Relaxed point defects in Sr3SiO (Pnma)

Each is one defect in a periodic cell, named by the atoms that it adds and removes. Nearby atoms may have rearranged, and its site needn't be the most stable one. Unless it was free, the lattice is the bulk crystal's, which may come from another functional.

One interstitial H atom (HO12Si12Sr36, charge +1), loosely relaxed in r2SCAN+rVV10:
61
Lattice="-7.0991 0 7.1025 -7.0991 10.0459 0 -7.0991 -10.0459 -7.1025" pbc="T T T"
O -7.118 -10.023 -7.095
Sr -12.252 -4.718 -5.502
Sr -12.251 -0.318 -5.499
Sr -8.702 -4.703 -5.119
Sr -15.806 -0.314 -5.115
Sr -10.556 -7.532 -3.954
Sr -10.612 2.513 -3.956
Si -14.078 -2.534 -3.578
Si -6.974 -2.513 -3.573
O -10.666 -10.04 -3.535
Si -7.258 -7.536 -3.451
O -10.667 -5.027 -3.534
O -3.569 -5.026 -3.543
O -10.669 -0.001 -3.544
Sr -10.713 -2.514 -3.126
Sr -5.53 0.247 -1.959
Sr -12.631 4.737 -1.951
Sr -12.61 -5.298 -1.934
Sr -12.616 0.286 -1.947
Sr -9.077 -5.324 -1.557
Sr -16.166 0.305 -1.564
Sr -9.081 0.291 -1.584
Sr -9.091 4.736 -1.576
Sr -14.28 -2.512 -0.4
Sr -7.191 -2.511 -0.391
Sr -7.184 7.539 -0.39
Si -10.841 -7.535 -0.045
O -14.225 -5.047 0.002
Si -17.641 -2.511 0.036
Si -10.538 -2.52 0.042
O -14.213 -0.003 0.019
O -7.121 0.01 0.019
Si -10.767 2.512 -0.002
Si -3.685 2.512 -0.038
O -14.211 5.026 0.022
O -7.123 5.02 0.02
Si -10.525 7.555 0.045
Sr -7.044 2.514 0.317
Sr -14.131 2.512 0.428
Sr -14.154 -7.537 0.548
Sr -12.246 -4.709 1.597
Sr -12.264 -0.32 1.6
Sr -5.162 -0.301 1.602
Sr -12.248 5.349 1.587
Sr -8.69 -4.725 1.992
Sr -15.801 -0.297 1.985
Sr -8.744 -0.304 1.955
Sr -8.73 5.326 1.96
Sr -10.723 2.515 3.167
Si -7.245 2.511 3.439
Si -14.078 7.566 3.528
O -10.666 0.001 3.569
Si -14.344 2.517 3.626
O -10.67 5.026 3.565
Sr -10.705 -2.521 3.968
Sr -10.704 7.541 3.966
H -7.134 2.514 5.025
Sr -12.639 4.787 5.144
Sr -5.501 0.274 5.169
Sr -9.093 0.271 5.543
Sr -9.107 4.758 5.549

One interstitial H atom (HO12Si12Sr36, charge -1), loosely relaxed in r2SCAN+rVV10:
61
Lattice="-7.0991 0 7.1025 -7.0991 10.0459 0 -7.0991 -10.0459 -7.1025" pbc="T T T"
O -7.118 -10.029 -7.073
Sr -12.213 -4.717 -5.552
Sr -12.198 -0.264 -5.546
Sr -8.673 -4.729 -5.118
Sr -15.755 -0.197 -5.024
Sr -10.365 2.441 -4.265
Sr -10.62 -7.496 -3.86
O -10.669 -4.97 -3.571
Si -14.046 -2.508 -3.648
O -10.613 -0.014 -3.563
Si -7.292 -7.527 -3.515
Si -6.844 -2.625 -3.526
O -17.75 0.035 -3.481
Sr -10.776 -2.5 -3.113
Sr -12.725 -5.257 -2.059
Sr -5.503 0.277 -1.962
Sr -12.618 0.396 -2.005
Sr -12.588 4.605 -1.991
Sr -9.08 -5.266 -1.571
Sr -9.08 0.332 -1.552
Sr -9.064 4.668 -1.619
Sr -16.27 0.437 -1.299
Sr -14.247 -2.486 -0.496
Sr -7.103 -2.514 -0.406
Si -11.113 -7.314 -0.311
Sr -7.212 7.558 -0.345
O -14.262 -4.969 -0.022
Si -10.463 -2.493 0.044
O -14.093 -0.06 -0.003
O -7.081 0.003 0.008
Si -10.773 2.516 0.018
Si -3.682 2.523 -0.001
O -14.187 5.01 0.022
O -7.108 5.04 -0.004
Si -17.592 -2.493 0.054
Si -10.516 7.557 0.057
Sr -14.186 -7.499 0.379
Sr -7.01 2.522 0.381
Sr -14.201 2.461 0.536
H -16.201 1.339 1.114
Sr -12.222 -4.763 1.517
Sr -12.162 -0.31 1.546
Sr -5.114 -0.265 1.603
Sr -12.216 5.305 1.577
Sr -8.65 -4.612 1.969
Sr -8.662 -0.257 1.996
Sr -8.697 5.282 1.962
Sr -15.644 -0.539 2.092
Sr -10.623 2.514 3.2
Si -7.315 2.518 3.547
O -17.704 4.977 3.494
Si -14.036 7.566 3.546
O -10.637 -0.014 3.575
O -10.655 5.049 3.565
Si -14.26 2.535 3.684
Sr -10.71 -2.543 3.966
Sr -10.663 7.586 3.968
Sr -5.569 0.34 5.123
Sr -12.622 4.808 5.137
Sr -9.113 4.74 5.542
Sr -9.086 0.279 5.564
